Relaxed structures: CF on PtTeS

In the stack, the two sheets are strained by up to about 3% to share a cell.

The stack (C18F18Pt4S4Te4), relaxed in r2SCAN+rVV10:
48
Lattice="7.6198 0 0 -3.8099 6.599 0 0 0 22.8956" pbc="T T F"
Te 1.905 1.1 7.033
Te 5.715 1.1 7.033
Te 0 4.399 7.032
Te 3.81 4.399 7.033
Pt 0 0 8.441
Pt 3.81 0 8.441
Pt -1.905 3.3 8.44
Pt 1.905 3.3 8.441
S -0.001 2.202 9.624
S 3.811 2.2 9.627
S -1.904 5.497 9.624
S 1.904 5.499 9.626
F 0.31 1.634 12.661
F 2.849 1.635 12.657
F 5.391 1.636 12.655
F -0.96 3.837 12.655
F 1.579 3.836 12.655
F 4.12 3.837 12.655
F -2.231 6.037 12.661
F 0.309 6.035 12.655
F 2.852 6.037 12.658
C 0.31 1.636 14.037
C 2.849 1.636 14.035
C 5.39 1.636 14.033
C -0.96 3.836 14.033
C 1.58 3.836 14.033
C 4.12 3.837 14.033
C -2.23 6.036 14.037
C 0.31 6.036 14.033
C 2.851 6.036 14.035
C 0.31 0.17 14.522
C 2.85 0.17 14.521
C 5.39 0.17 14.519
C -0.96 2.37 14.52
C 1.58 2.369 14.52
C 4.12 2.37 14.519
C -2.23 4.569 14.52
C 0.31 4.569 14.519
C 2.85 4.569 14.519
F 0.31 0.17 15.9
F 2.851 0.171 15.898
F 5.389 0.17 15.896
F -0.961 2.371 15.897
F 1.581 2.37 15.898
F 4.12 2.37 15.896
F -2.229 4.568 15.897
F 0.31 4.569 15.896
F 2.85 4.568 15.896
